Relaxed surfaces of ErVO4 (I41/a)

Miller indices refer to the conventional cell with roughly a = 5.0 Å, c = 11.1 Å. A slab's termination, or an adsorbate's site, needn't be the most stable one. Unless it was free, the lattice is the bulk crystal's, which may come from another functional.

A (001) slab (4 Er, 16 O and 4 V atoms), relaxed in r2SCAN+rVV10:
24
Lattice="4.9773 0 0 0 4.9773 0 0 0 25.3422" pbc="T T F"
O 4.116 0.087 7.653
O 0.861 2.401 7.653
V 0 1.244 8.534
Er 2.489 3.733 8.632
O 1.281 0.416 9.418
O 3.697 2.073 9.418
O 1.275 2.956 10.414
O 3.702 4.51 10.414
Er 2.489 1.244 11.275
V 0 3.733 11.287
O 0.739 0.018 12.185
O 4.238 2.471 12.185
O 3.228 0.018 13.157
O 1.749 2.471 13.157
Er 0 1.244 14.067
V 2.489 3.733 14.055
O 3.764 2.956 14.928
O 1.214 4.51 14.928
O 3.769 0.416 15.924
O 1.208 2.073 15.924
Er 0 3.733 16.71
V 2.489 1.244 16.808
O 1.627 0.087 17.689
O 3.35 2.401 17.689

A (114) slab (10 Er, 40 O and 10 V atoms), relaxed in r2SCAN+rVV10:
60
Lattice="7.0389 0 0 3.5195 8.9404 0 0 0 28.2101" pbc="T T F"
O 6.463 1.784 7.955
V 7.594 1.706 9.196
O 2.193 2.55 9.248
Er 4.512 1.954 9.286
O 7.431 4.708 9.336
O 0.808 0.093 9.548
O 4.522 4.178 9.617
O 7.813 8.732 9.772
V 6.034 4.969 10.248
O 5.743 6.604 10.231
Er 2.405 4.614 10.283
O 6.415 2.232 10.375
V 8.017 8.077 11.309
O 8.462 6.398 11.355
O 4.005 1.965 11.5
Er 4.535 8.012 11.5
O 6.457 4.443 11.872
O 3.939 5.784 11.949
O 9.418 8.873 11.916
O 1.253 1.304 12.039
O 2.158 3.795 12.259
O 6.599 8.278 12.319
V 2.64 2.142 12.523
Er 6.154 2.198 12.531
V 4.36 5.252 13.515
Er 7.862 5.321 13.474
O 4.692 3.56 13.682
O 4.121 8.1 13.779
O 5.782 6.116 13.998
O 3.03 1.534 14.085
O 7.528 3.12 14.125
O 8.296 7.478 14.212
O 2.918 5.494 14.431
O 5.867 1.094 14.528
Er 6.215 8.273 14.736
V 9.718 8.343 14.695
Er 4.405 2.455 15.679
V 7.918 2.512 15.687
O 7.479 5.317 15.891
O 1.362 0.859 15.951
O 2.266 3.35 16.171
O 4.101 0.211 16.338
O 4.659 4.721 16.294
O 3.1 7.81 16.261
O 6.553 2.689 16.71
Er 2.503 5.582 16.71
V 6.061 5.517 16.901
O 5.615 7.196 16.855
O 4.143 2.422 17.835
Er 1.115 0.04 17.927
O 8.335 6.99 17.979
V 8.044 8.626 17.962
O 6.265 4.862 18.438
O 6.037 0.476 18.593
O 2.712 4.561 18.662
Er 6.046 2.699 18.924
O 6.646 8.886 18.874
O 1.326 2.104 18.963
V 2.964 2.948 19.014
O 4.095 2.87 20.255

A (211) slab (10 Er, 40 O and 10 V atoms), relaxed in r2SCAN+rVV10:
60
Lattice="6.54 0 0 0.858 9.5698 0 0 0 28.792" pbc="T T F"
O 3.106 7.182 7.585
V 2.845 7.828 9.011
O 1.529 9.081 9.021
O 5.624 3.087 9.763
Er 0.521 1.458 9.932
O 6.018 5.719 9.873
O 4.316 8.057 9.977
O 2.741 1.412 10.072
O 2.02 6.769 10.116
Er 6.58 7.829 10.329
O 5.295 0.486 10.721
V 5.396 4.462 10.747
O 3.788 4.958 11.34
V 3.781 1.053 11.351
Er 3.422 7.183 11.908
O 1.144 1.736 12.046
O 1.47 8.623 12.035
O 6.411 4.117 12.147
O 5.71 6.964 12.238
O 3.935 2.477 12.319
O 4.157 9.367 12.443
Er 2.134 3.872 12.528
O 1.698 6.083 12.957
V 0.658 0.418 13.065
V 6.702 6.57 13.576
O 5.682 0.92 13.684
Er 5.379 3.172 14.065
O 3.478 4.511 14.217
O 3.98 7.202 14.215
O 1.608 0.01 14.441
O 1.144 2.918 14.351
O 6.17 5.296 14.577
O 6.672 7.987 14.575
Er 4.771 9.326 14.726
O 3.61 2.008 15.108
V 3.448 5.928 15.216
V 2.094 2.51 15.727
O 1.912 6.415 15.835
O 5.993 3.131 16.349
Er 1.476 8.626 16.264
O 5.357 0.452 16.473
O 4.44 5.535 16.554
O 3.739 8.381 16.645
O 1.608 1.193 16.746
O 2.14 3.875 16.757
Er 6.728 5.315 16.884
V 5.511 1.876 17.441
O 6.362 7.541 17.452
V 4.754 8.036 18.045
O 3.997 2.442 18.071
Er 3.57 4.67 18.463
O 6.551 1.516 18.72
O 1.59 5.729 18.676
O 5.834 4.441 18.815
Er 2.231 1.47 18.86
O 4.132 6.779 18.919
O 4.526 9.411 19.029
O 2.081 3.417 19.771
V 0.765 4.67 19.781
O 0.504 5.316 21.207

A (123) slab (12 Er, 48 O and 12 V atoms), relaxed in r2SCAN+rVV10:
72
Lattice="6.54 0 0 -1.894 10.9672 0 0 0 27.5482" pbc="T T F"
O 4.963 8.871 6.631
O 3.924 6.555 7.826
V 4.805 8.072 7.991
O 5.059 1.778 8.619
O -0.191 7.442 8.624
O 1.071 5.017 8.969
Er 2.052 7.028 8.961
O 3.581 3.982 9.078
O 3.6 8.809 9.102
O 1.595 2.119 9.314
Er 5.347 5.371 9.304
V 2.054 3.703 9.667
V 5.298 1.995 10.17
O 3.454 6.18 10.498
O 5.888 3.63 10.572
O 6.273 0.6 10.705
Er 1.916 0.521 10.806
O 1.692 8.14 10.867
O 3.79 1.728 11.044
O -0.736 9.306 10.955
O -0.334 6.365 11.188
Er 3.538 9.562 11.185
O 2.039 3.829 11.435
V 0.151 7.972 11.612
V 3.464 6.254 12.202
O 1.571 10.332 12.223
Er 0.204 4.516 12.532
O 4.087 7.848 12.513
O 4.435 4.923 12.692
O 1.669 1.336 12.805
O 1.929 6.09 12.936
O 5.757 2.482 13.021
Er 3.446 2.859 12.99
O 4.271 10.543 13.202
O 0.152 8.056 13.318
V 0.141 1.162 13.61
V 1.575 10.428 13.938
O 1.564 3.535 14.23
O 3.985 1.048 14.346
O 2.499 9.109 14.527
O -0.213 5.501 14.612
Er 4.81 8.731 14.558
O 0.047 10.254 14.743
O 3.821 6.667 14.856
O 4.169 3.743 15.035
Er 1.512 7.074 15.016
O 0.145 1.258 15.325
V 4.791 5.337 15.346
V 1.565 3.619 15.936
O -0.323 7.762 16.113
Er 4.718 2.029 16.363
O 2.05 5.226 16.36
O 4.466 9.863 16.504
O 2.452 2.284 16.593
Er 1.694 0.103 16.742
O 0.024 3.451 16.681
O 3.877 0.023 16.843
O 2.368 7.961 16.976
O 4.802 5.411 17.051
V 2.958 9.596 17.378
V -0.338 7.887 17.881
Er 2.909 6.22 18.244
O 0.121 9.471 18.234
O 4.656 2.782 18.446
O 4.675 7.608 18.47
Er -0.336 4.563 18.587
O 0.645 6.573 18.579
O 1.907 4.149 18.924
O 3.197 9.813 18.929
V 3.451 3.519 19.557
O 4.332 5.036 19.722
O 3.293 2.72 20.917

A (001) slab (6 Er, 24 O and 6 V atoms), relaxed in r2SCAN+rVV10 with the first 16 atoms held:
36
Lattice="4.9773 0 0 0 4.9773 0 0 0 30.8545" pbc="T T F"
O 0.741 0.025 12.19
O 4.236 2.463 12.19
O 3.229 0.025 13.152
O 1.748 2.463 13.152
Er 0 1.244 14.049
V 2.489 3.733 14.049
O 3.758 2.992 14.946
O 1.219 4.474 14.946
O 3.758 0.503 15.908
O 1.219 1.985 15.908
V 2.489 1.244 16.805
Er 0 3.733 16.805
O 3.229 2.514 17.702
O 1.748 4.952 17.702
O 0.741 2.514 18.664
O 4.236 4.952 18.664
O 4.116 0.085 7.655
O 0.861 2.404 7.655
V 0 1.244 8.535
Er 2.489 3.733 8.636
O 1.282 0.419 9.419
O 3.695 2.069 9.419
O 1.271 2.961 10.419
O 3.707 4.505 10.419
Er 2.489 1.244 11.28
V 0 3.733 11.299
V 0 1.244 19.556
Er 2.489 3.733 19.575
O 1.271 0.472 20.435
O 3.707 2.017 20.435
O 1.282 2.908 21.436
O 3.695 4.558 21.436
Er 2.489 1.244 22.219
V 0 3.733 22.32
O 4.116 2.574 23.199
O 0.861 4.892 23.199
